Relaxed point defects in Ca3Ga2O6 (I4/mmm)

Each is one defect in a periodic cell, named by the atoms that it adds and removes. Nearby atoms may have rearranged, and its site needn't be the most stable one. Unless it was free, the lattice is the bulk crystal's, which may come from another functional.

One interstitial H atom (Ca12Ga8HO24, net moment 0.8 μB), relaxed in r2SCAN with the lattice free:
45
Lattice="-1.8894 1.8962 9.4523 -5.6844 -1.9089 -9.453 -1.9021 -5.6741 9.4468" pbc="T T T"
Ca -5.733 -1.942 -6.027
O -5.595 -1.748 -3.806
Ga -5.674 -1.889 -1.961
O -5.664 -3.793 -1.64
O -3.808 -1.885 -1.54
Ca -7.576 -3.779 0.016
Ca -3.787 -3.769 -0.003
H -1.885 -1.875 0.004
Ca -7.555 -0.017 0.008
O -5.679 -3.784 1.484
O -7.535 -1.889 1.535
O -1.872 0.047 1.465
O -3.803 -1.882 1.638
O -5.669 0.009 1.632
O -7.567 -5.672 1.729
Ga -1.888 -1.864 1.874
Ga -5.652 -5.665 1.959
Ga -5.67 -1.895 1.966
Ca -7.546 -3.716 3.432
Ca -3.796 -3.817 3.458
Ca -3.74 0.032 3.492
O -1.786 -1.727 3.736
O -5.466 -5.568 3.802
O -5.782 -2.008 3.812
O -7.76 -3.912 5.652
O -3.603 -3.6 5.663
O -3.848 -0.17 5.719
Ca -5.717 -5.726 6.021
Ca -5.594 -1.855 6.033
Ca -1.929 -1.893 5.965
Ga -7.596 -3.793 7.496
Ga -3.753 -3.769 7.501
Ga -3.771 -0.01 7.581
O -3.775 -5.654 7.733
O -5.678 -3.797 7.742
O -1.856 -0.004 7.833
O -7.575 -5.675 7.973
O -1.884 -3.772 8.048
O -3.797 -1.921 7.997
Ca -5.675 -5.674 9.437
O -5.677 -3.769 10.859
O -3.775 -1.896 11.151
Ga -3.807 -3.78 11.405
O -3.983 -3.92 13.243
Ca -3.752 -3.749 15.446

One O vacancy (Ca27Ga18O53), loosely relaxed in r2SCAN:
98
Lattice="11.298 0 0 0 11.298 0 5.649 5.649 9.4789" pbc="T T T"
Ca 3.744 3.749 0.007
Ca 7.552 3.747 0.002
Ca 3.773 7.533 0.105
Ca 7.529 7.533 0.102
O 5.646 3.731 1.44
O 1.769 3.773 1.417
O 9.542 3.763 1.416
O 11.296 5.721 1.402
O 11.296 9.353 1.425
O 1.77 11.287 1.38
O 5.646 11.335 1.367
O 9.538 11.3 1.373
O 7.593 1.879 1.648
O 3.762 9.454 1.641
O 7.538 9.467 1.622
O 3.696 1.879 1.664
O 3.755 5.615 1.653
O 7.547 5.6 1.654
Ga 1.731 1.876 1.81
Ga 9.545 1.878 1.812
O 1.915 7.537 1.795
O 5.658 7.535 1.811
O 9.376 7.536 1.781
Ga 5.644 1.874 1.913
Ga 9.457 5.614 1.949
Ga 1.845 9.452 1.946
Ga 9.451 9.457 1.936
Ga 1.839 5.618 1.951
Ga 5.652 5.586 2.007
Ga 5.65 9.497 1.99
Ca 3.75 7.548 3.407
Ca 11.289 7.492 3.444
Ca 7.559 7.562 3.409
Ca 3.724 3.705 3.45
Ca 7.555 3.695 3.455
Ca 11.295 3.749 3.548
Ca 3.7 11.356 3.464
Ca 7.581 11.356 3.469
Ca 11.296 11.298 3.552
O 9.578 13.153 3.688
O 13.005 13.156 3.69
O 9.572 5.492 3.801
O 13.037 5.475 3.804
O 5.659 9.641 3.842
O 9.481 9.629 3.787
O 13.109 9.644 3.794
O 5.664 13.177 3.769
O 5.648 5.425 3.854
O 3.587 7.536 5.627
O 7.712 7.52 5.631
O 3.609 3.588 5.685
O 7.705 3.612 5.691
O 11.305 7.66 5.671
O 3.66 11.484 5.698
O 7.65 11.479 5.701
O 11.294 3.55 5.76
O 11.294 11.401 5.78
Ca 9.473 13.169 5.95
Ca 9.405 5.615 6.036
Ca 13.183 5.63 6.038
Ca 9.453 9.428 6.025
Ca 13.138 9.419 6.026
Ca 5.635 13.162 5.989
Ca 13.119 13.169 5.95
Ca 5.655 5.593 6.07
Ca 5.649 9.498 6.07
Ga 7.563 7.535 7.485
Ga 11.295 7.544 7.529
Ga 15.037 7.537 7.481
Ga 15.018 11.356 7.547
Ga 7.582 14.998 7.54
Ga 15.014 14.999 7.533
Ga 11.296 11.326 7.639
Ga 7.579 11.358 7.55
Ga 11.295 15.017 7.61
O 11.296 5.646 7.724
O 5.65 7.531 7.736
O 5.649 15.028 7.739
O 7.52 5.62 7.792
O 15.078 5.62 7.78
O 7.521 9.44 7.8
O 15.077 9.44 7.803
O 5.65 11.331 7.779
O 11.298 9.424 7.898
O 9.417 7.53 8.016
O 13.18 7.527 8.007
O 9.419 11.298 8.045
O 13.176 11.299 8.039
O 13.162 15.072 8.04
O 15.048 13.186 8.145
O 9.432 15.07 8.052
O 7.55 13.186 8.151
O 11.298 13.171 8.17
Ca 5.653 5.58 9.334
Ca 5.653 9.482 9.349
Ca 9.381 5.666 9.471
Ca 13.211 5.667 9.466
Ca 5.646 13.186 9.473

One O vacancy (Ca27Ga18O53, charge +1, atomic moments summing to 0.6 μB), relaxed in r2SCAN:
98
Lattice="11.298 0 0 0 11.298 0 5.649 5.649 9.4789" pbc="T T T"
Ca 7.554 3.797 0.014
Ca 3.754 7.532 0.027
Ca 11.298 7.532 0.016
Ca 7.558 11.272 0.016
Ca 7.541 7.534 0.125
O 3.792 1.882 1.255
O 1.621 3.627 1.434
O 9.566 3.645 1.401
O 5.683 3.727 1.422
O 3.707 5.531 1.4
O 3.705 9.535 1.399
O 5.685 11.334 1.418
O 1.622 11.436 1.436
O 9.573 11.427 1.406
O 11.306 5.694 1.467
O 11.308 9.369 1.458
O 7.54 5.615 1.712
O 7.544 9.455 1.72
O 1.938 7.532 1.796
O 5.576 7.536 1.782
O 9.402 7.533 1.81
Ga 2.042 1.883 1.862
Ga 5.587 1.881 1.943
Ga 1.871 5.594 1.906
Ga 5.571 5.58 1.929
Ga 1.871 9.469 1.906
Ga 5.57 9.486 1.937
Ga 9.346 1.887 2.012
Ga 9.46 5.602 1.982
Ga 9.463 9.467 1.979
O 7.504 1.884 2.119
Ca 7.495 7.53 3.393
Ca 11.343 7.552 3.426
Ca 11.379 3.789 3.53
Ca 7.419 3.871 3.483
Ca 3.713 7.519 3.484
Ca 7.405 11.202 3.483
Ca 11.378 11.282 3.531
Ca 3.735 3.74 3.564
Ca 3.727 11.321 3.565
O 9.996 13.186 3.721
O 13.237 13.182 3.7
O 5.5 5.436 3.789
O 9.51 5.443 3.831
O 13.243 5.453 3.759
O 5.498 9.644 3.794
O 9.54 9.603 3.83
O 13.22 9.608 3.76
O 5.267 13.172 3.774
O 7.582 3.526 5.646
O 7.174 7.536 5.602
O 11.647 7.52 5.644
O 7.608 11.523 5.648
O 3.773 7.534 5.72
O 3.609 3.627 5.752
O 11.451 3.683 5.756
O 3.592 11.429 5.751
O 11.437 11.394 5.758
Ca 9.487 13.183 5.942
Ca 13.195 5.591 6.016
Ca 5.568 5.687 6.029
Ca 5.563 9.376 6.029
Ca 13.194 9.473 6.016
Ca 5.609 13.186 5.988
Ca 13.177 13.183 5.957
Ca 9.485 5.532 6.078
Ca 9.475 9.546 6.077
Ga 7.487 7.535 7.436
Ga 11.378 7.531 7.486
Ga 7.543 11.375 7.498
Ga 7.542 14.989 7.494
O 9.414 7.533 7.581
Ga 15.042 7.534 7.6
Ga 11.349 11.346 7.614
Ga 15.017 11.358 7.592
Ga 11.353 15.021 7.612
Ga 15.022 15.006 7.594
O 7.534 5.62 7.769
O 15.059 5.618 7.808
O 7.535 9.447 7.775
O 11.311 9.407 7.841
O 15.055 9.45 7.812
O 5.644 11.338 7.781
O 9.441 11.312 7.832
O 5.646 15.026 7.792
O 9.441 15.054 7.815
O 11.312 5.657 7.853
O 5.633 7.535 8.106
O 13.177 11.307 8.135
O 11.31 13.185 8.15
O 13.183 15.061 8.136
O 13.214 7.533 8.196
O 7.539 13.182 8.15
O 15.05 13.181 8.161
Ca 9.421 5.657 9.34
Ca 9.422 9.406 9.34
Ca 5.64 9.539 9.312
Ca 5.642 16.826 9.311

One O vacancy (Ca27Ga18O53, charge +2), loosely relaxed in r2SCAN:
98
Lattice="11.298 0 0 0 11.298 0 5.649 5.649 9.4789" pbc="T T T"
Ca 7.551 3.797 0.011
Ca 3.747 7.533 0.018
Ca 11.302 7.531 0.011
Ca 7.555 11.27 0.012
Ca 7.546 7.534 0.116
O 3.812 1.882 1.228
O 1.612 3.604 1.436
O 9.572 3.611 1.396
O 5.681 3.745 1.431
O 3.691 5.532 1.401
O 11.303 9.383 1.447
O 3.687 9.538 1.4
O 5.685 11.318 1.426
O 1.609 11.467 1.438
O 9.575 11.452 1.402
O 11.302 5.68 1.457
O 7.556 5.614 1.703
O 7.561 9.454 1.713
O 1.922 7.533 1.787
O 5.576 7.536 1.755
O 9.414 7.531 1.807
Ga 2.092 1.886 1.881
Ga 5.577 1.882 1.948
Ga 1.862 5.595 1.915
Ga 5.564 5.589 1.929
Ga 1.86 9.471 1.912
Ga 5.563 9.479 1.933
Ga 9.306 1.884 2.042
Ga 9.465 5.6 1.992
Ga 9.467 9.467 1.991
O 7.476 1.885 2.13
Ca 7.49 7.531 3.396
Ca 11.343 7.554 3.439
Ca 11.385 3.784 3.537
Ca 7.408 3.883 3.484
Ca 3.709 7.522 3.489
Ca 7.391 11.192 3.485
Ca 11.385 11.285 3.538
Ca 3.74 3.757 3.573
Ca 3.733 11.309 3.573
O 10.014 13.185 3.715
O 13.243 13.185 3.706
O 9.515 5.441 3.831
O 5.504 5.463 3.782
O 13.231 5.457 3.758
O 5.5 9.615 3.785
O 9.543 9.606 3.831
O 13.214 9.606 3.758
O 5.249 13.173 3.772
O 7.577 3.53 5.641
O 7.17 7.535 5.605
O 7.604 11.519 5.643
O 3.618 3.633 5.748
O 3.777 7.536 5.725
O 11.646 7.52 5.651
O 3.601 11.419 5.748
O 11.451 3.683 5.757
O 11.439 11.394 5.758
Ca 9.488 13.183 5.937
Ca 13.194 5.593 6.019
Ca 5.566 5.691 6.027
Ca 5.564 9.374 6.028
Ca 13.191 9.471 6.02
Ca 5.611 13.184 5.985
Ca 13.184 13.183 5.962
Ca 9.491 5.528 6.078
Ca 9.481 9.548 6.077
Ga 7.49 7.535 7.433
Ga 11.379 7.532 7.49
Ga 7.543 11.373 7.488
Ga 7.542 14.988 7.485
O 9.413 7.532 7.587
Ga 15.043 7.534 7.599
Ga 11.35 11.349 7.608
Ga 15.021 11.356 7.584
Ga 11.354 15.018 7.607
Ga 15.026 15.006 7.585
O 7.533 5.62 7.774
O 15.06 5.617 7.814
O 7.535 9.446 7.78
O 11.315 9.408 7.849
O 15.056 9.451 7.819
O 5.646 11.338 7.789
O 9.441 11.312 7.834
O 5.647 15.023 7.8
O 9.44 15.052 7.819
O 11.316 5.656 7.859
O 5.633 7.535 8.124
O 13.18 11.307 8.132
O 7.54 13.181 8.141
O 13.187 15.06 8.132
O 13.219 7.532 8.203
O 11.31 13.185 8.153
O 15.053 13.18 8.156
Ca 9.423 5.654 9.329
Ca 9.425 9.411 9.331
Ca 5.642 9.541 9.301
Ca 5.643 16.824 9.3

One O vacancy (Ca27Ga18O53, charge +2), relaxed in HSE06:
98
Lattice="11.298 0 0 0 11.298 0 5.649 5.649 9.4789" pbc="T T T"
Ca 7.553 3.797 0.009
Ca 3.745 7.532 0.012
Ca 11.299 7.531 0.004
Ca 7.553 11.269 0.009
Ca 7.548 7.533 0.106
O 3.816 1.881 1.229
O 1.609 3.589 1.438
O 9.573 3.599 1.402
O 5.686 3.743 1.436
O 3.689 5.528 1.399
O 11.305 9.383 1.443
O 3.684 9.542 1.397
O 5.688 11.318 1.432
O 1.603 11.482 1.442
O 9.574 11.466 1.407
O 11.305 5.681 1.454
O 7.563 5.607 1.714
O 7.566 9.46 1.723
O 1.928 7.532 1.802
O 5.579 7.535 1.752
O 9.409 7.532 1.816
Ga 2.108 1.886 1.882
Ga 1.864 5.591 1.919
Ga 5.565 5.584 1.937
Ga 1.862 9.476 1.916
Ga 5.562 9.481 1.938
Ga 5.576 1.882 1.959
Ga 9.471 5.597 2.005
Ga 9.472 9.471 2.004
O 7.478 1.884 2.149
Ga 9.294 1.885 2.057
Ca 7.493 7.53 3.389
Ca 11.346 7.553 3.442
Ca 11.389 3.769 3.544
Ca 7.405 3.883 3.486
Ca 3.703 7.521 3.487
Ca 7.385 11.189 3.485
Ca 11.389 11.299 3.545
Ca 3.736 3.756 3.585
Ca 3.732 11.309 3.584
O 10.02 13.185 3.716
O 13.253 13.185 3.698
O 5.498 5.447 3.784
O 9.532 5.434 3.836
O 13.229 5.445 3.754
O 5.493 9.623 3.784
O 9.559 9.616 3.835
O 13.214 9.617 3.753
O 5.238 13.174 3.773
O 7.575 3.523 5.64
O 7.165 7.536 5.596
O 7.601 11.527 5.639
O 3.772 7.536 5.722
O 11.647 7.521 5.652
O 3.609 3.632 5.753
O 11.46 3.681 5.761
O 3.593 11.422 5.752
O 11.449 11.396 5.762
Ca 9.487 13.183 5.929
Ca 13.186 13.182 5.944
Ca 13.193 5.59 6.01
Ca 5.563 5.694 6.026
Ca 5.561 9.371 6.025
Ca 13.189 9.475 6.01
Ca 5.604 13.186 5.982
Ca 9.495 5.526 6.081
Ca 9.486 9.55 6.079
Ga 7.49 7.534 7.416
Ga 11.381 7.533 7.48
Ga 7.542 11.376 7.477
Ga 7.54 14.988 7.477
O 9.411 7.533 7.58
Ga 15.037 7.533 7.591
Ga 11.353 11.351 7.602
Ga 15.016 11.356 7.579
Ga 11.355 15.015 7.601
Ga 15.019 15.007 7.581
O 7.532 5.62 7.769
O 15.062 5.618 7.81
O 7.534 9.447 7.773
O 15.058 9.448 7.813
O 5.643 11.338 7.787
O 9.442 11.307 7.829
O 5.643 15.026 7.798
O 9.44 15.059 7.815
O 11.313 5.658 7.858
O 11.314 9.407 7.851
O 5.634 7.534 8.118
O 13.179 11.302 8.141
O 7.539 13.181 8.141
O 11.308 13.185 8.147
O 13.183 15.064 8.141
O 13.216 7.532 8.204
O 15.051 13.18 8.151
Ca 9.427 5.659 9.33
Ca 9.429 9.407 9.332
Ca 5.642 9.532 9.3
Ca 5.641 16.834 9.301

One O vacancy (Ca27Ga18O53), relaxed in HSE06:
98
Lattice="11.298 0 0 0 11.298 0 5.649 5.649 9.4789" pbc="T T T"
Ca 7.551 3.749 0.005
Ca 3.746 3.752 0.008
Ca 3.775 7.533 0.09
Ca 7.524 7.533 0.089
O 5.646 3.725 1.442
O 1.77 3.774 1.421
O 9.542 3.763 1.421
O 11.296 5.733 1.404
O 11.295 9.336 1.427
O 1.773 11.284 1.378
O 5.646 11.339 1.371
O 9.535 11.297 1.375
O 3.766 9.458 1.642
O 7.537 9.471 1.625
O 3.699 1.879 1.672
O 7.594 1.879 1.658
O 3.759 5.606 1.656
O 7.545 5.589 1.658
Ga 1.73 1.874 1.815
Ga 9.55 1.875 1.824
O 1.932 7.537 1.804
O 5.659 7.531 1.808
O 9.358 7.536 1.793
Ga 5.645 1.872 1.917
Ga 9.451 9.455 1.949
Ga 1.84 5.618 1.963
Ga 5.652 5.577 2.026
Ga 9.457 5.613 1.963
Ga 1.844 9.451 1.955
Ga 5.651 9.5 2.004
Ca 3.752 7.549 3.403
Ca 11.29 7.494 3.444
Ca 7.555 7.56 3.408
Ca 3.721 3.693 3.453
Ca 7.557 3.685 3.459
Ca 3.692 11.361 3.466
Ca 7.586 11.362 3.474
Ca 11.297 3.745 3.557
Ca 11.296 11.304 3.558
O 9.578 13.149 3.693
O 13.005 13.15 3.69
O 9.579 5.482 3.805
O 13.027 5.468 3.807
O 5.661 9.643 3.845
O 9.489 9.638 3.79
O 13.1 9.651 3.794
O 5.663 13.179 3.767
O 5.648 5.417 3.863
O 3.592 7.538 5.617
O 7.711 7.524 5.621
O 3.597 3.577 5.684
O 7.714 3.6 5.689
O 11.304 7.658 5.668
O 3.653 11.496 5.696
O 7.656 11.493 5.699
O 11.294 3.54 5.765
O 11.293 11.412 5.782
Ca 9.477 13.17 5.937
Ca 13.115 13.17 5.938
Ca 9.408 5.61 6.033
Ca 13.18 5.623 6.036
Ca 9.456 9.437 6.021
Ca 13.135 9.427 6.02
Ca 5.635 13.162 5.983
Ca 5.655 5.593 6.074
Ca 5.648 9.5 6.07
Ga 7.564 7.538 7.468
Ga 11.296 7.545 7.52
Ga 15.034 7.539 7.464
Ga 7.58 11.364 7.54
Ga 15.014 11.361 7.538
Ga 7.585 14.997 7.53
Ga 15.011 14.998 7.525
Ga 11.297 11.33 7.633
Ga 11.297 15.017 7.604
O 11.298 5.651 7.722
O 5.649 7.531 7.743
O 5.65 15.03 7.727
O 7.524 5.622 7.783
O 15.073 5.622 7.772
O 7.522 9.442 7.79
O 15.074 9.442 7.794
O 5.649 11.334 7.765
O 11.297 9.423 7.895
O 9.414 7.532 8.013
O 13.182 7.53 8.006
O 9.418 11.295 8.043
O 13.176 11.295 8.037
O 13.162 15.075 8.039
O 15.048 13.188 8.146
O 9.434 15.075 8.051
O 7.547 13.188 8.151
O 11.298 13.172 8.172
Ca 5.653 5.582 9.346
Ca 5.654 9.482 9.361
Ca 9.383 5.664 9.474
Ca 13.21 5.665 9.471
Ca 5.646 13.186 9.467

One O vacancy (Ca27Ga18O53, charge +1, atomic moments summing to 0.6 μB), relaxed in HSE06:
98
Lattice="11.298 0 0 0 11.298 0 5.649 5.649 9.4789" pbc="T T T"
Ca 7.554 3.796 0.013
Ca 3.754 7.532 0.023
Ca 11.296 7.531 0.01
Ca 7.555 11.27 0.015
Ca 7.54 7.534 0.113
O 3.791 1.883 1.258
O 1.626 3.626 1.437
O 9.563 3.646 1.41
O 5.688 3.725 1.427
O 3.711 5.531 1.4
O 3.707 9.537 1.397
O 5.689 11.337 1.423
O 1.625 11.44 1.439
O 9.568 11.424 1.413
O 11.309 5.698 1.468
O 11.311 9.366 1.458
O 7.54 5.61 1.724
O 7.542 9.458 1.731
O 1.948 7.533 1.812
O 5.578 7.535 1.785
O 9.393 7.532 1.814
Ga 2.05 1.884 1.854
Ga 1.876 5.593 1.912
Ga 5.571 5.576 1.943
Ga 1.875 9.473 1.911
Ga 5.567 9.489 1.947
Ga 5.585 1.882 1.951
Ga 9.341 1.886 2.016
Ga 9.463 5.601 1.996
Ga 9.464 9.466 1.992
O 7.507 1.882 2.129
Ca 7.498 7.53 3.386
Ca 11.344 7.551 3.429
Ca 11.381 3.777 3.538
Ca 7.42 3.863 3.482
Ca 3.709 7.52 3.483
Ca 7.405 11.207 3.481
Ca 11.379 11.294 3.539
Ca 3.73 3.736 3.573
Ca 3.725 11.327 3.573
O 9.993 13.187 3.719
O 13.24 13.183 3.686
O 5.494 5.416 3.794
O 9.523 5.441 3.838
O 13.243 5.446 3.756
O 9.552 9.607 3.835
O 13.221 9.618 3.756
O 5.491 9.658 3.796
O 5.262 13.174 3.773
O 7.583 3.518 5.645
O 7.173 7.536 5.591
O 11.649 7.522 5.644
O 7.609 11.532 5.646
O 3.766 7.534 5.717
O 3.598 3.621 5.753
O 11.458 3.679 5.759
O 3.583 11.437 5.752
O 11.446 11.397 5.761
Ca 9.484 13.182 5.934
Ca 13.178 13.182 5.938
Ca 13.193 5.588 6.006
Ca 5.567 5.688 6.031
Ca 5.562 9.373 6.03
Ca 13.193 9.476 6.006
Ca 5.605 13.187 5.983
Ca 9.488 5.53 6.083
Ca 9.48 9.549 6.081
Ga 7.49 7.534 7.418
Ga 11.381 7.532 7.476
Ga 7.542 11.376 7.488
Ga 7.54 14.987 7.486
O 9.414 7.534 7.579
Ga 15.036 7.533 7.591
Ga 11.352 11.349 7.607
Ga 15.013 11.358 7.584
Ga 11.353 15.018 7.605
Ga 15.016 15.005 7.587
O 7.533 5.619 7.766
O 15.059 5.618 7.803
O 7.535 9.447 7.77
O 11.311 9.407 7.841
O 15.056 9.448 7.806
O 5.642 11.337 7.777
O 9.443 11.307 7.83
O 5.642 15.027 7.788
O 9.44 15.059 7.814
O 11.309 5.658 7.851
O 5.635 7.534 8.09
O 13.175 11.301 8.143
O 11.307 13.186 8.145
O 13.18 15.065 8.144
O 13.211 7.532 8.197
O 7.54 13.182 8.152
O 15.049 13.18 8.157
Ca 9.426 5.662 9.343
Ca 9.427 9.404 9.344
Ca 5.64 9.53 9.315
Ca 5.64 16.836 9.315

Sn in place of one Ga atom (Ca27Ga17O54Sn, charge +1), loosely relaxed in r2SCAN:
99
Lattice="11.298 0 0 0 11.298 0 5.649 5.649 9.4789" pbc="T T T"
Ca 0.011 0.006 0.005
Ca 11.302 3.763 0.038
Ca 3.763 11.295 0.023
Ca 3.732 3.704 0.101
Ca 11.304 7.531 0.067
Ca 3.722 7.586 0.136
O 7.529 5.648 1.215
O 7.536 1.854 1.314
O 7.521 9.441 1.314
O 1.887 11.305 1.445
O 9.415 11.291 1.422
O 5.661 3.756 1.533
O 9.391 3.757 1.536
O 5.641 11.306 1.457
O 11.277 1.878 1.609
O 1.875 3.751 1.558
O 11.271 5.657 1.609
O 5.667 7.532 1.641
O 9.383 7.544 1.591
O 3.778 1.885 1.748
O 1.887 7.541 1.723
O 3.78 9.418 1.704
O 11.283 9.409 1.683
O 3.777 5.644 1.804
Ga 5.711 1.864 1.9
Ga 9.377 1.86 1.866
Ga 5.722 5.636 1.917
Ga 9.357 5.638 1.883
Ga 5.707 9.447 1.91
Ga 9.368 9.444 1.896
Ga 1.866 1.863 1.981
Ga 1.866 5.624 2.041
Ga 1.867 9.457 2.019
Ca 3.889 3.751 3.414
Ca 11.261 3.75 3.448
Ca 11.215 7.465 3.409
Ca 3.874 7.561 3.394
Ca 3.8 11.283 3.443
Ca 7.545 3.74 3.484
Ca 7.538 7.552 3.472
Ca 7.537 11.31 3.509
Ca 11.278 11.32 3.457
O 9.251 5.643 3.741
O 9.181 9.458 3.733
O 5.86 13.187 3.746
O 9.244 13.156 3.709
O 5.868 5.59 3.774
O 5.81 9.482 3.764
O 13.064 13.097 3.83
O 13.005 5.553 3.885
O 13.18 9.656 3.86
O 3.889 7.635 5.635
O 11.077 7.608 5.649
O 3.94 3.625 5.659
O 7.537 3.701 5.745
O 11.003 3.675 5.674
O 7.543 7.553 5.715
O 10.769 11.309 5.655
O 4.074 11.373 5.666
O 7.537 11.35 5.772
Ca 9.29 9.351 5.922
Ca 9.269 13.241 5.903
Ca 5.749 5.636 6.014
Ca 9.374 5.625 5.985
Ca 13.316 9.316 6.028
Ca 5.718 9.443 5.997
Ca 5.742 13.167 5.976
Ca 13.418 13.263 5.992
Ca 13.187 5.638 6.086
O 13.204 11.324 7.441
Ga 11.24 7.518 7.49
Ga 15.126 7.537 7.493
Ga 15.172 11.31 7.507
Ga 11.236 15.049 7.501
Ga 15.14 15.046 7.517
Ga 7.541 7.535 7.578
Ga 7.532 11.307 7.632
Sn 11.213 11.312 7.552
Ga 7.545 15.046 7.614
O 13.183 7.52 7.705
O 13.184 15.046 7.667
O 7.53 5.649 7.843
O 11.309 5.638 7.819
O 15.073 5.642 7.785
O 7.555 9.411 7.899
O 15.042 9.44 7.914
O 5.656 7.544 8.017
O 11.32 9.377 8.006
O 7.543 13.182 8.024
O 15.063 13.163 7.999
O 9.413 7.522 8.085
O 5.683 11.289 8.088
O 11.292 13.223 8.112
O 5.665 15.061 8.058
O 9.405 15.072 8.101
O 9.352 11.296 8.295
Ca 13.179 5.645 9.374
Ca 13.218 9.35 9.437
Ca 13.223 13.242 9.454

Sn in place of one Ga atom (Ca27Ga17O54Sn, charge -1), loosely relaxed in r2SCAN:
99
Lattice="11.298 0 0 0 11.298 0 5.649 5.649 9.4789" pbc="T T T"
Ca 7.514 3.661 0.005
Ca 3.751 7.593 0.003
Ca 7.508 7.638 0.016
Ca 7.674 11.3 0.067
Ca 11.261 11.305 0.146
Ca 3.642 11.296 0.173
O 11.268 1.956 1.388
O 5.637 3.714 1.373
O 1.89 3.781 1.398
O 9.371 3.773 1.41
O 1.893 7.516 1.443
O 9.37 7.524 1.428
O 5.634 7.581 1.403
O 11.267 9.344 1.364
O 7.548 5.647 1.47
O 11.281 5.649 1.482
O 7.563 1.804 1.57
O 7.561 9.498 1.563
O 3.781 5.644 1.731
O 3.722 1.859 1.762
Ga 5.683 5.644 1.759
Ga 9.409 5.647 1.825
O 3.72 9.443 1.783
O 1.783 11.301 1.782
Ga 1.872 5.645 1.876
O 9.523 11.298 1.935
Ga 5.672 1.915 2.047
Ga 9.457 1.947 1.997
Ga 1.79 1.953 1.985
Ga 1.782 9.351 1.994
Ga 9.46 9.353 1.997
Ga 5.672 9.391 2.052
O 5.614 11.302 2.097
Ca 3.878 3.846 3.424
Ca 3.901 7.441 3.417
Ca 7.563 3.858 3.483
Ca 11.255 3.885 3.513
Ca 7.558 7.434 3.48
Ca 11.255 7.407 3.511
Ca 3.625 11.311 3.453
Ca 7.617 11.292 3.451
O 5.73 5.638 3.676
O 9.435 5.64 3.694
O 13.028 5.63 3.722
Ca 11.339 11.309 3.696
O 5.769 2.348 3.836
O 5.791 8.967 3.843
O 9.441 9.121 3.833
O 12.873 9.313 3.835
O 12.909 13.298 3.83
O 9.46 13.482 3.831
O 4.511 11.3 5.467
O 3.614 3.932 5.661
O 7.616 3.982 5.721
O 7.591 7.255 5.714
O 3.626 7.366 5.658
O 7.6 11.33 5.685
O 11.283 4.086 5.779
O 11.292 7.178 5.771
O 10.671 11.316 5.832
Ca 9.364 5.638 5.925
Ca 13.208 5.644 5.926
Ca 5.684 5.636 5.963
Ca 13.087 9.053 6.037
Ca 5.797 9.471 6.014
Ca 5.816 13.124 6.002
Ca 13.084 13.548 6.038
Ca 9.404 9.399 6.074
Ca 9.387 13.224 6.074
O 13.238 11.302 6.454
Ga 15.017 11.303 7.146
Ga 15.068 7.5 7.514
Ga 15.062 15.09 7.516
Ga 11.253 7.325 7.634
Ga 7.513 7.453 7.558
Ga 7.565 11.3 7.569
Ga 7.514 15.131 7.573
Ga 11.252 15.27 7.646
O 11.269 9.185 7.723
Sn 11.467 11.297 7.748
O 5.602 14.906 7.745
O 5.606 7.685 7.781
O 7.605 9.343 7.752
O 14.877 9.508 7.803
O 14.872 13.087 7.825
O 7.596 13.25 7.82
O 11.279 13.409 7.76
O 13.216 7.419 7.946
O 5.706 11.293 7.939
O 13.212 15.183 7.948
O 9.363 7.374 8.045
O 15.201 5.648 8.106
O 9.366 15.215 8.056
O 7.34 5.642 8.178
O 9.303 11.295 8.259
O 11.307 5.653 8.512
Ca 5.606 9.463 9.387
Ca 5.608 13.131 9.386
Ca 9.403 9.348 9.466
